Relaxed structures from a DFT study of interstitial O near the interface of amorphous HfO2 on amorphous SiO2

They can include metastable forms and reference structures, such as a clean host or a free molecule. Learned potentials proposed many of the starting structures, and made any amorphous part.

A periodic cell (Hf40O151Si35, charge -1, net moment 1 μB), relaxed in r2SCAN:
226
Lattice="11 0 0 0 11 0 0 0 24.3671" pbc="T T T"
O 7.184 3.924 0.04
Hf 8.027 7.388 0.028
Si 8.044 2.509 0.176
O 0.659 8.589 0.433
Hf 3.304 10.63 0.407
O 1.203 3.335 0.541
O 7.036 1.388 0.847
Hf 4.511 7.286 1.011
O 9.351 2.917 1.065
Hf 10.685 4.722 1.139
O 1.431 0.384 1.166
O 8.948 6 1.226
Hf 10.775 10.272 1.164
O 8.933 8.862 1.262
O 6.42 6.677 1.428
Hf 7.395 10.369 1.576
O 4.622 9.289 1.752
O 9.149 0.323 1.905
O 3.985 0.82 1.943
Hf 2.249 2.136 2.047
O 2.551 9.381 2.136
O 0.668 6.019 2.314
O 4.113 3.34 2.432
Hf 7.517 5.206 2.538
O 3.412 6.71 2.518
Hf 5.655 2.064 2.811
O 7.367 3.153 2.873
O 0.034 9.118 2.922
O 6.031 0.036 3.034
O 0.259 1.784 3.025
Hf 9.298 2.104 3.118
O 9.78 4.284 3.118
Hf 1.607 7.757 3.248
O 7.443 9.101 3.16
Hf 9.236 8.19 3.31
O 1.778 3.726 3.383
Hf 3.753 10.42 3.514
O 5.778 5.243 3.645
Hf 3.709 4.944 3.672
O 2.575 1.024 3.942
O 8.086 6.5 3.964
O 8.283 0.626 4.307
Hf 0.269 5.094 4.321
O 10.767 7.17 4.436
O 2.74 8.784 4.61
O 5.362 1.897 4.726
O 2.083 6.08 4.668
Hf 6.762 10.037 4.862
Hf 1.134 2.078 4.965
O 9.955 2.458 5.185
O 9.034 8.992 5.198
O 4.772 10.187 5.209
O 3.74 3.896 5.384
Hf 6.5 6.125 5.447
O 6.147 8.151 5.405
O 0.249 0.26 5.604
O 4.441 6.289 5.597
O 1.155 3.948 5.807
O 7.42 4.397 5.883
O 10.069 5.412 6.024
Hf 9.186 0.486 6.074
Hf 4.172 8.358 6.147
Hf 9.797 7.413 6.299
Hf 4.41 2.256 6.425
O 2.38 1.663 6.647
Hf 9.053 3.707 6.634
Hf 2.679 5.229 6.612
O 7.318 10.719 6.683
O 7.977 6.842 6.989
O 0.476 8.154 7.12
Hf 0.879 10.196 7.138
O 8.367 1.897 7.204
O 2.793 9.758 7.369
O 4.879 0.566 7.535
O 3.141 7.066 7.492
O 5.857 2.894 7.706
O 9.829 10.309 7.672
O 5.088 8.759 7.931
O 3.364 3.734 7.974
O 1.185 5.594 8.035
O 0.004 3.115 8.064
O 5.727 5.782 8.213
Hf 6.748 1.011 8.25
Hf 1.807 2.295 8.535
O 8.804 4.287 8.573
O 0.857 0.499 8.651
Hf 1.641 7.492 8.805
Hf 7.72 6.057 8.859
Hf 4.015 10.356 8.955
O 9.739 6.576 9.219
Hf 5.079 4.048 9.303
Hf 10.79 4.695 9.286
Hf 4.875 7.376 9.363
O 3.311 1.289 9.518
O 0.396 8.988 9.625
O 6.097 10.469 9.599
O 8.417 1.134 9.653
O 3.159 8.526 9.696
Hf 10.086 10.803 9.675
O 6.931 7.599 9.829
O 3.725 5.816 9.963
O 5.949 2.202 10.127
O 6.865 4.631 10.218
O 1.376 3.573 10.302
O 1.008 6.308 10.514
Hf 7.961 2.931 10.605
O 9.027 9.299 10.629
O 9.829 3.718 10.944
Hf 10.366 7.708 10.895
Hf 7.036 9.366 10.99
O 10.827 0.909 11.09
O 3.964 3.653 11.065
O 5.117 8.329 11.311
O 3.903 10.593 11.283
Hf 4.208 1.675 11.402
Hf 2.552 5.081 11.45
Hf 0.263 2.604 11.887
O 8.992 6.641 11.946
Si 4.17 9.303 12.213
O 7.312 10.874 12.211
O 2.352 1.849 12.328
O 7.832 2.422 12.475
O 0.301 8.018 12.588
O 5.404 1.56 12.957
O 1.047 4.34 12.963
O 3.479 5.927 12.981
O 7.253 8.203 13.004
O 2.913 8.682 13.015
Si 6.97 1.179 13.086
Si 8.394 7.063 13.357
O 5.191 9.727 13.438
Si 1.832 1.402 13.825
O 0.308 1.897 13.769
O 1.948 10.834 14.026
Si 0.035 7.656 14.126
O 9.663 4.131 14.221
O 7.718 5.849 14.18
Si 6.149 8.658 14.164
Si 4.324 6.019 14.335
Si 0.248 4.582 14.39
O 5.361 7.284 14.43
O 9.433 7.822 14.357
Si 2.312 9.33 14.387
O 5.069 4.582 14.544
O 7.388 0.901 14.634
O 0.399 6.167 14.589
O 2.793 2.137 14.878
O 0.991 8.63 14.985
Si 8.414 4.708 15.101
O 7.016 9.364 15.337
O 3.437 9.293 15.551
O 7.224 3.752 15.685
O 3.44 6.232 15.695
O 0.745 3.937 15.785
Si 7.662 10.822 15.783
Si 5.607 3.861 15.899
O 4.962 2.402 16.225
O 9.242 10.861 16.2
Si 3.407 1.964 16.357
O 9.158 5.346 16.384
O 0.347 1.464 16.72
O 3.105 0.485 16.912
Si 3.395 9.911 17.042
Si 0.928 2.966 17.055
Si 4.167 6.13 17.143
O 6.913 0.21 17.163
O 5.072 4.774 17.151
O 2.528 2.92 17.334
Si 10.1 0.628 17.352
O 5.232 7.319 17.427
O 4.789 9.84 17.779
Si 8.885 5.624 17.94
O 2.384 9.009 17.92
O 7.505 6.377 18.095
O 9.223 1.75 18.155
O 3.041 6.362 18.277
Si 6.225 10.27 18.265
O 0.187 3.449 18.424
O 10.092 6.523 18.488
Si 6.398 7.406 18.547
O 7.041 8.891 18.52
O 10.614 10.56 18.463
O 8.713 4.248 18.756
Si 9.725 3.032 19.016
Si 2.576 7.776 18.963
O 6.073 0.033 19.665
O 1.19 7.487 19.657
Si 10.643 7.189 19.839
O 5.874 6.99 20.024
Si 10.12 10.199 19.972
O 3.616 8.248 20.112
O 9.932 8.609 20.141
O 8.679 10.869 20.181
O 9.697 2.761 20.624
Si 7.245 0.322 20.724
O 7.229 1.915 20.925
Si 4.678 7.439 21.028
O 0.168 10.816 21.043
O 10.43 6.17 21.076
Si 8.399 2.791 21.605
O 3.911 6.169 21.668
O 7.84 4.278 21.855
O 5.287 8.445 22.14
O 6.993 10.496 22.075
O 1.119 7.461 22.527
Si 0.549 0.2 22.571
O 1.087 1.746 22.628
O 5.287 4.182 22.61
Si 10.701 6.608 22.621
O 2.65 3.976 22.712
Si 3.906 5.018 22.826
Si 5.891 9.712 22.934
Si 6.765 4.709 22.992
O 1.817 10.152 22.998
O 8.63 2.13 23.073
O 9.47 7.531 23.098
O 6.862 6.285 23.181
O 4.785 10.712 23.474
Si 1.998 2.74 23.554
O 10.839 5.369 23.64
Si 1.668 8.551 23.566
O 10.397 10.867 23.623
O 3.198 8.432 24.1
O 3.088 1.828 24.314
O 3.955 5.749 24.258
O 6.732 9.143 24.259

A periodic cell (Hf40O151Si35, net moment 2 μB), relaxed in r2SCAN:
226
Lattice="11 0 0 0 11 0 0 0 24.3671" pbc="T T T"
O 7.173 3.926 0.045
Hf 8.011 7.388 0.016
Si 8.029 2.506 0.167
O 0.641 8.577 0.437
Hf 3.291 10.617 0.396
O 1.192 3.333 0.582
O 7.021 1.385 0.842
Hf 4.487 7.275 1.015
O 9.335 2.912 1.065
Hf 10.649 4.717 1.121
O 1.42 0.364 1.174
O 8.933 6.005 1.234
Hf 10.755 10.258 1.164
O 8.918 8.858 1.268
O 6.398 6.671 1.432
Hf 7.375 10.366 1.565
O 4.611 9.282 1.758
O 9.126 0.315 1.911
O 3.96 0.813 1.951
Hf 2.215 2.095 2.058
O 2.535 9.358 2.143
O 0.67 5.962 2.342
O 4.046 3.34 2.459
Hf 7.488 5.204 2.524
O 3.388 6.698 2.534
Hf 5.621 2.066 2.792
O 7.336 3.151 2.864
O 0.026 9.1 2.927
O 6.016 0.044 3.032
O 0.234 1.739 3.023
Hf 9.274 2.092 3.112
O 9.755 4.268 3.12
O 7.432 9.111 3.167
Hf 1.599 7.75 3.269
Hf 9.217 8.189 3.309
Hf 3.757 10.391 3.502
O 1.727 3.661 3.552
Hf 3.711 4.952 3.696
O 5.754 5.249 3.652
O 2.535 0.963 3.936
O 8.068 6.498 3.957
O 8.274 0.633 4.324
Hf 0.233 5.08 4.304
O 10.755 7.151 4.428
O 2.753 8.759 4.619
O 5.337 1.907 4.71
O 2.068 6.041 4.717
Hf 6.755 10.059 4.859
Hf 1.107 1.967 4.971
O 9.975 2.451 5.186
O 9.039 8.985 5.207
O 4.764 10.207 5.215
O 3.748 3.922 5.421
Hf 6.512 6.141 5.447
O 6.154 8.172 5.42
O 0.239 0.193 5.622
O 4.445 6.322 5.606
O 7.399 4.391 5.847
O 1.191 3.906 5.867
O 10.096 5.381 6.021
Hf 9.177 0.457 6.092
Hf 4.194 8.393 6.165
Hf 9.815 7.407 6.296
Hf 4.427 2.258 6.428
O 2.401 1.651 6.638
Hf 9.022 3.699 6.611
Hf 2.769 5.295 6.653
O 7.308 10.727 6.688
O 7.996 6.82 6.973
O 0.492 8.149 7.113
O 8.396 1.887 7.222
Hf 0.857 10.188 7.207
O 2.775 9.757 7.423
O 3.217 7.091 7.55
O 4.883 0.577 7.552
O 5.88 2.898 7.707
O 9.805 10.29 7.699
O 0.091 3.225 7.856
O 5.109 8.793 7.948
O 3.392 3.743 7.984
O 1.224 5.638 8.002
O 5.749 5.784 8.206
Hf 6.753 1.018 8.267
Hf 1.855 2.304 8.533
O 8.845 4.298 8.542
O 0.787 0.585 8.651
Hf 1.668 7.526 8.815
Hf 7.736 6.064 8.861
Hf 4.041 10.357 8.986
Hf 10.814 4.735 9.239
O 9.766 6.593 9.188
Hf 5.101 4.053 9.315
Hf 4.893 7.382 9.362
O 3.309 1.29 9.521
O 0.417 9.021 9.601
O 6.119 10.487 9.617
O 8.425 1.157 9.666
O 3.18 8.533 9.729
Hf 10.063 10.83 9.705
O 6.953 7.613 9.813
O 3.757 5.815 9.969
O 5.955 2.216 10.137
O 1.365 3.568 10.242
O 6.895 4.641 10.212
O 1.019 6.31 10.48
Hf 7.972 2.94 10.631
O 9.039 9.302 10.641
O 9.853 3.719 10.889
Hf 10.379 7.722 10.886
Hf 7.048 9.368 11.014
O 10.816 0.898 11.134
O 3.961 3.652 11.062
O 5.138 8.332 11.305
O 3.926 10.6 11.283
Hf 4.218 1.679 11.423
Hf 2.566 5.089 11.454
Hf 0.274 2.611 11.878
O 8.999 6.65 11.911
Si 4.187 9.304 12.212
O 7.34 10.893 12.207
O 2.352 1.858 12.317
O 7.848 2.439 12.495
O 0.328 7.994 12.568
O 1.057 4.351 12.939
O 5.423 1.567 12.961
O 3.492 5.936 12.969
O 7.268 8.205 12.995
O 2.927 8.69 13.006
Si 6.99 1.185 13.102
Si 8.407 7.057 13.334
O 5.218 9.728 13.425
Si 1.834 1.409 13.822
O 0.316 1.925 13.762
O 1.938 10.838 13.998
O 7.726 5.842 14.146
Si 0.056 7.647 14.112
O 9.675 4.141 14.203
Si 6.167 8.656 14.166
Si 4.334 6.022 14.332
O 9.453 7.81 14.328
Si 0.261 4.58 14.382
O 5.374 7.285 14.421
Si 2.318 9.341 14.377
O 5.072 4.582 14.531
O 7.401 0.897 14.643
O 0.427 6.163 14.581
O 2.807 2.131 14.868
O 0.998 8.633 14.966
Si 8.421 4.711 15.086
O 7.037 9.359 15.334
O 3.444 9.311 15.536
O 7.23 3.757 15.668
O 3.444 6.238 15.683
O 0.754 3.931 15.774
Si 7.681 10.816 15.792
Si 5.613 3.862 15.889
O 4.972 2.401 16.213
O 9.26 10.856 16.2
Si 3.417 1.965 16.354
O 9.158 5.36 16.366
O 0.359 1.463 16.719
O 3.108 0.489 16.91
Si 3.399 9.915 17.035
Si 0.937 2.967 17.053
O 5.071 4.774 17.137
Si 4.16 6.127 17.137
O 6.931 0.199 17.17
O 2.538 2.927 17.323
Si 10.113 0.627 17.354
O 5.219 7.318 17.434
O 4.796 9.841 17.764
Si 8.88 5.629 17.925
O 2.389 9.004 17.904
O 7.491 6.367 18.082
O 9.232 1.751 18.151
O 3.025 6.353 18.264
Si 6.228 10.262 18.267
O 0.193 3.453 18.418
O 10.078 6.537 18.477
O 7.036 8.88 18.53
O 10.621 10.562 18.472
Si 6.39 7.396 18.55
O 8.717 4.25 18.737
Si 2.57 7.771 18.948
Si 9.729 3.037 19.007
O 1.182 7.496 19.646
O 6.067 0.03 19.664
Si 10.635 7.195 19.828
O 5.869 6.975 20.029
Si 10.116 10.203 19.975
O 3.611 8.236 20.102
O 9.927 8.613 20.15
O 8.676 10.875 20.184
O 9.69 2.772 20.619
Si 7.239 0.324 20.72
O 7.218 1.917 20.923
Si 4.669 7.431 21.022
O 10.423 6.17 21.065
O 0.159 10.821 21.055
Si 8.39 2.795 21.595
O 3.899 6.168 21.677
O 7.826 4.28 21.856
O 5.27 8.444 22.138
O 6.982 10.5 22.075
O 1.108 7.455 22.528
Si 0.532 0.203 22.58
O 5.268 4.175 22.622
Si 10.69 6.603 22.608
O 1.062 1.75 22.659
O 2.628 3.977 22.736
Si 3.889 5.016 22.831
Si 5.881 9.71 22.924
Si 6.748 4.705 22.991
O 1.802 10.152 23.014
O 8.623 2.135 23.068
O 9.459 7.521 23.099
O 6.842 6.281 23.188
O 4.778 10.708 23.484
Si 1.981 2.742 23.576
O 10.826 5.363 23.634
Si 1.65 8.545 23.568
O 10.381 10.862 23.635
O 3.181 8.429 24.107
O 3.065 1.823 24.337
O 3.937 5.743 24.268
O 6.724 9.14 24.254

A periodic cell (Hf40O151Si35, charge -2), relaxed in r2SCAN:
226
Lattice="11 0 0 0 11 0 0 0 24.3671" pbc="T T T"
O 7.155 3.885 0.051
Si 7.985 2.445 0.189
Hf 3.439 10.579 0.427
O 0.629 8.649 0.469
O 1.204 3.297 0.554
O 6.956 1.348 0.879
O 9.317 2.852 1.044
Hf 10.69 4.706 1.149
Hf 4.537 7.396 1.059
O 1.509 0.321 1.183
O 8.948 5.923 1.164
Hf 10.758 10.35 1.226
O 8.873 8.807 1.311
O 6.448 6.706 1.416
O 5.092 9.388 1.368
Hf 7.172 10.226 1.55
O 9.047 0.27 1.931
O 3.998 0.796 1.985
Hf 2.244 2.09 2.036
O 0.668 6.027 2.308
O 2.724 9.298 2.252
O 4.1 3.315 2.455
Hf 7.512 5.207 2.493
O 3.46 6.725 2.565
Hf 5.652 2.045 2.839
O 7.356 3.151 2.874
O 0.015 9.155 2.945
O 0.224 1.705 2.997
O 5.961 0.022 3.138
Hf 9.256 2.042 3.08
O 9.794 4.256 3.094
Hf 1.646 7.838 3.236
O 7.397 9.09 3.212
Hf 9.221 8.232 3.324
O 1.729 3.686 3.387
O 5.766 5.239 3.629
Hf 3.693 10.448 3.575
Hf 3.701 4.941 3.66
O 8.077 6.494 3.932
O 2.551 1.036 3.974
O 8.232 0.631 4.344
Hf 0.254 5.122 4.299
O 10.735 7.184 4.439
O 2.077 6.071 4.667
O 2.638 8.806 4.738
O 5.36 1.918 4.768
Hf 1.093 2.106 4.947
Hf 6.729 10.048 4.888
O 9.929 2.449 5.174
O 9.021 9.022 5.232
O 4.732 10.173 5.265
O 3.716 3.898 5.388
Hf 6.492 6.13 5.403
O 6.122 8.146 5.422
O 0.226 0.269 5.594
O 4.431 6.283 5.601
O 1.122 3.961 5.807
O 7.393 4.409 5.906
O 10.047 5.415 6.016
Hf 9.171 0.483 6.077
Hf 4.152 8.348 6.168
Hf 9.79 7.422 6.293
Hf 4.387 2.268 6.439
O 2.349 1.667 6.645
Hf 9.039 3.709 6.612
Hf 2.658 5.235 6.593
O 7.304 10.715 6.723
O 7.966 6.847 6.982
O 0.464 8.159 7.134
Hf 0.875 10.199 7.109
O 8.356 1.903 7.209
O 2.77 9.742 7.429
O 3.151 7.049 7.525
O 4.854 0.576 7.561
O 5.842 2.898 7.723
O 9.836 10.306 7.679
O 3.346 3.736 7.982
O 1.165 5.611 8.034
O 5.073 8.765 7.952
O -0.001 3.113 8.075
Hf 6.738 1.008 8.249
O 5.707 5.779 8.232
Hf 1.796 2.289 8.531
O 0.854 0.489 8.645
O 8.801 4.286 8.566
Hf 7.705 6.05 8.835
Hf 1.636 7.507 8.807
Hf 4.002 10.358 8.976
O 9.719 6.574 9.233
Hf 5.064 4.05 9.309
Hf 10.785 4.703 9.277
Hf 4.865 7.372 9.368
O 3.295 1.296 9.543
O 6.093 10.47 9.608
O 8.412 1.127 9.653
O 3.152 8.519 9.732
O 0.388 8.988 9.654
Hf 10.094 10.794 9.671
O 6.927 7.59 9.828
O 3.72 5.812 9.982
O 5.937 2.203 10.147
O 6.86 4.626 10.214
O 1.371 3.586 10.309
O 1.002 6.313 10.516
Hf 7.963 2.932 10.582
O 9.023 9.292 10.633
O 9.824 3.727 10.944
Hf 10.355 7.698 10.898
Hf 7.034 9.358 10.977
O 10.828 0.918 11.084
O 3.958 3.657 11.087
O 5.12 8.326 11.32
O 3.907 10.599 11.295
Hf 4.213 1.682 11.41
Hf 2.545 5.087 11.455
Hf 0.257 2.615 11.875
O 8.997 6.618 11.966
Si 4.168 9.302 12.213
O 7.308 10.857 12.214
O 2.347 1.854 12.333
O 7.843 2.416 12.454
O 0.291 8.009 12.597
O 5.416 1.558 12.969
O 1.04 4.348 12.97
O 3.477 5.93 12.997
O 7.245 8.183 12.996
O 2.895 8.69 12.997
Si 6.984 1.177 13.071
Si 8.387 7.051 13.365
O 5.183 9.718 13.447
Si 1.813 1.406 13.82
O 0.297 1.925 13.771
O 1.88 10.832 14.002
Si 0.02 7.646 14.13
O 9.657 4.124 14.24
O 7.715 5.845 14.206
Si 6.155 8.655 14.158
Si 4.326 6.021 14.346
Si 0.243 4.575 14.397
O 5.363 7.286 14.449
O 9.42 7.82 14.367
Si 2.274 9.336 14.359
O 7.441 0.905 14.611
O 5.075 4.584 14.556
O 0.383 6.161 14.604
O 2.789 2.108 14.883
O 0.974 8.622 14.987
Si 8.417 4.707 15.125
O 7.052 9.364 15.309
O 3.405 9.318 15.511
O 7.227 3.752 15.71
O 3.444 6.226 15.708
Si 7.715 10.817 15.748
O 0.75 3.942 15.797
Si 5.609 3.854 15.908
O 4.966 2.391 16.218
O 9.291 10.858 16.185
Si 3.41 1.958 16.36
O 9.172 5.339 16.404
O 0.375 1.471 16.721
O 3.106 0.49 16.939
Si 3.398 9.913 17.006
O 6.967 0.203 17.123
Si 0.943 2.973 17.066
O 5.063 4.753 17.165
Si 4.164 6.114 17.157
O 2.546 2.933 17.331
Si 10.128 0.633 17.351
O 5.238 7.291 17.445
O 4.836 9.815 17.64
O 2.414 9.008 17.904
Si 8.912 5.633 17.961
O 9.249 1.769 18.137
O 7.53 6.387 18.1
Si 6.235 10.268 18.198
O 3.026 6.354 18.279
O 0.211 3.445 18.444
O 10.116 6.541 18.5
O 7.026 8.892 18.534
O 10.65 10.575 18.469
Si 6.406 7.396 18.562
O 8.747 4.261 18.784
Si 9.745 3.03 19.036
Si 2.593 7.784 18.957
O 6.035 0.108 19.543
O 1.204 7.545 19.662
Si 10.663 7.215 19.853
O 5.892 6.957 20.032
Si 10.109 10.223 19.97
O 3.66 8.246 20.078
O 9.931 8.629 20.144
O 8.652 10.889 20.064
Si 7.218 0.367 20.601
O 9.705 2.74 20.641
O 7.228 1.954 20.828
Si 4.689 7.421 21.024
O 10.49 6.178 21.077
O 0.107 10.856 21.073
Si 8.385 2.767 21.606
O 3.899 6.163 21.65
O 7.86 4.259 21.876
O 6.951 10.51 21.907
O 5.287 8.422 22.132
Si 0.564 0.223 22.595
O 1.142 1.757 22.619
O 5.292 4.197 22.607
Si 10.756 6.589 22.636
O 1.161 7.458 22.58
O 2.675 4.011 22.776
Si 5.932 9.72 22.848
Si 3.93 5.059 22.859
Si 6.775 4.694 23.008
O 1.81 10.151 22.975
O 8.526 2.056 23.061
O 9.53 7.522 23.087
O 6.896 6.266 23.168
O 4.809 10.718 23.37
Si 2.04 2.739 23.575
O 10.883 5.337 23.634
Si 1.642 8.593 23.61
O 10.423 10.944 23.673
O 6.952 9.182 24.033
O 3.172 8.469 24.151
O 3.13 1.832 24.341
O 4.029 5.84 24.258
Hf 8.067 7.386 24.357

A periodic cell (Hf40O151Si35), relaxed in HSE06:
226
Lattice="11 0 0 0 11 0 0 0 24.3671" pbc="T T T"
O 7.04 3.688 0.068
Hf 8.055 7.342 0.147
Si 7.991 2.372 0.179
Hf 3.248 10.742 0.241
O 0.765 8.7 0.33
O 1.198 3.336 0.625
O 7.032 1.248 0.919
Hf 4.354 7.637 0.926
O 9.297 2.789 1.086
Hf 10.543 4.601 1.176
O 6.271 8.022 1.236
Hf 10.786 10.252 1.166
O 1.557 0.233 1.279
O 9.053 8.726 1.367
O 8.697 5.847 1.532
Hf 7.285 10.089 1.48
O 9.09 0.145 1.919
O 3.959 0.874 1.863
O 3.391 9.275 1.884
Hf 2.204 2.099 2.082
O 0.632 5.891 2.268
O 4.209 3.371 2.499
O 3.466 6.706 2.482
Hf 5.662 1.948 2.689
O 0.236 9.072 2.866
O 5.841 10.782 2.912
O 0.229 1.587 2.988
O 7.392 2.995 2.983
Hf 9.27 1.873 3.088
O 9.831 4.122 3.229
Hf 1.674 7.629 3.234
Hf 7.891 4.961 3.264
O 7.584 9.146 3.282
O 1.667 3.554 3.424
Hf 9.373 8.276 3.397
Hf 3.721 10.469 3.509
Hf 3.983 5.046 3.67
O 5.971 5.48 3.661
O 2.552 1.016 3.932
O 8.21 0.575 4.329
Hf 0.407 5.012 4.313
O 8.369 6.679 4.336
O 10.948 7.124 4.409
O 2.75 8.788 4.479
O 5.34 1.685 4.615
O 2.207 6.001 4.601
Hf 6.693 10.086 4.835
Hf 1.12 2.006 4.987
O 9.993 2.322 5.19
O 4.705 10.167 5.206
O 3.896 3.898 5.342
O 9.312 9.093 5.281
O 7.668 4.439 5.443
O 6.162 8.17 5.443
O 4.481 6.303 5.592
O 0.293 0.181 5.676
Hf 6.537 6.224 5.718
O 1.269 3.895 5.819
O 10.191 5.31 6.006
Hf 9.206 0.365 6.069
Hf 4.128 8.373 6.136
Hf 9.832 7.305 6.207
Hf 4.45 2.195 6.336
O 2.432 1.653 6.617
Hf 9.115 3.626 6.582
Hf 2.757 5.165 6.596
O 7.31 10.664 6.669
O 8.37 1.848 7.148
O 8.063 6.796 7.068
O 0.456 8.051 7.132
Hf 0.828 10.092 7.218
O 2.775 9.711 7.348
O 4.892 0.557 7.528
O 3.154 7.027 7.46
O 5.911 2.883 7.584
O 9.811 10.329 7.748
O 3.423 3.693 7.943
O 5.084 8.743 7.892
O 0.012 3.064 8.009
O 1.254 5.522 8.036
O 5.845 5.772 8.063
Hf 6.769 0.982 8.222
Hf 1.832 2.252 8.498
O 8.817 4.264 8.482
O 0.889 0.468 8.68
Hf 1.667 7.427 8.792
Hf 4.027 10.334 8.939
Hf 7.797 6.038 8.953
Hf 5.121 4.004 9.232
Hf 10.83 4.64 9.247
O 9.791 6.497 9.283
Hf 4.903 7.366 9.335
O 3.328 1.266 9.495
O 8.432 1.118 9.637
O 0.422 8.948 9.59
O 6.097 10.445 9.584
O 3.191 8.485 9.662
Hf 10.099 10.804 9.724
O 6.931 7.595 9.814
O 3.82 5.776 9.924
O 5.973 2.203 10.033
O 6.883 4.62 10.18
O 1.391 3.544 10.277
O 1.083 6.285 10.503
Hf 7.979 2.902 10.575
O 9.058 9.274 10.645
O 9.842 3.696 10.891
Hf 10.41 7.687 10.906
O 3.992 3.629 10.995
Hf 7.051 9.355 10.991
O 10.83 0.915 11.13
O 5.123 8.332 11.29
O 3.89 10.575 11.257
Hf 4.184 1.659 11.379
Hf 2.606 5.066 11.439
Hf 0.279 2.62 11.895
O 8.987 6.652 11.928
Si 4.177 9.3 12.203
O 7.334 10.88 12.174
O 2.369 1.884 12.342
O 7.844 2.423 12.434
O 0.349 7.949 12.586
O 5.421 1.561 12.885
Si 6.98 1.184 13.042
O 1.034 4.358 12.965
O 3.51 5.897 12.989
O 7.261 8.211 12.991
O 2.928 8.696 13.027
Si 8.403 7.072 13.348
O 5.207 9.737 13.41
Si 1.846 1.43 13.843
O 0.327 1.929 13.778
O 1.953 10.857 13.99
Si 0.056 7.641 14.13
O 7.73 5.879 14.194
Si 6.162 8.675 14.152
O 9.655 4.169 14.277
O 9.456 7.83 14.324
Si 0.25 4.586 14.414
Si 4.335 6.039 14.361
O 5.363 7.312 14.42
Si 2.302 9.36 14.382
O 7.383 0.931 14.585
O 5.086 4.617 14.6
O 0.424 6.168 14.628
O 2.804 2.148 14.903
O 0.975 8.662 14.961
Si 8.424 4.776 15.164
O 7.037 9.397 15.304
O 3.381 9.337 15.579
O 3.463 6.283 15.722
O 7.233 3.838 15.773
O 0.732 3.919 15.803
Si 7.638 10.871 15.75
Si 5.611 3.92 15.971
O 9.191 10.971 16.221
O 4.946 2.468 16.279
Si 3.397 2.01 16.395
O 9.181 5.459 16.417
O 0.296 1.485 16.84
O 3.083 0.534 16.945
O 6.828 0.275 17.079
Si 0.901 2.989 17.106
Si 3.337 9.957 17.068
O 5.059 4.835 17.209
Si 4.173 6.202 17.182
Si 9.989 0.714 17.427
O 2.501 2.949 17.366
O 5.259 7.368 17.456
O 4.749 9.851 17.755
Si 8.938 5.781 17.971
O 2.34 9.083 17.993
O 7.572 6.555 18.11
O 9.151 1.872 18.224
Si 6.157 10.375 18.217
O 3.047 6.47 18.31
O 0.17 3.518 18.459
O 10.133 6.696 18.535
Si 6.419 7.522 18.569
O 6.996 9.034 18.557
O 10.333 10.606 18.557
O 8.747 4.415 18.797
Si 2.589 7.861 19.041
Si 9.7 3.156 19.06
O 5.964 0.265 19.527
O 1.238 7.541 19.809
Si 10.67 7.288 19.93
O 5.934 7.092 20.056
O 3.68 8.345 20.146
Si 9.91 10.299 20.091
O 9.989 8.706 20.323
O 8.406 10.766 20.431
Si 7.012 0.518 20.706
O 9.668 2.903 20.671
O 7.207 2.102 20.81
O 10.886 0.187 21.041
O 10.397 6.183 21.087
Si 4.75 7.549 21.061
Si 8.36 2.87 21.629
O 3.964 6.292 21.699
O 7.798 4.331 21.992
O 6.34 10.986 22.063
O 5.418 8.505 22.203
O 1.498 9.428 22.16
Si 0.427 0.562 22.499
O 0.916 2.107 22.586
O 5.204 4.238 22.68
Si 10.621 6.354 22.682
O 1.934 10.706 22.691
O 2.613 4.179 22.842
O 1.165 6.926 22.819
Si 3.904 5.184 22.889
O 8.55 2.062 23.042
Si 6.116 9.725 23.01
Si 6.696 4.631 23.144
O 9.534 7.385 23.238
Si 1.618 8.33 23.419
O 6.803 6.163 23.546
Si 1.944 2.899 23.563
O 10.514 5.048 23.628
O 10.528 0.061 23.703
O 7.489 9.328 23.783
O 3.161 8.603 23.852
O 2.999 1.815 24.154
O 3.991 5.973 24.285
O 5.211 10.217 24.278
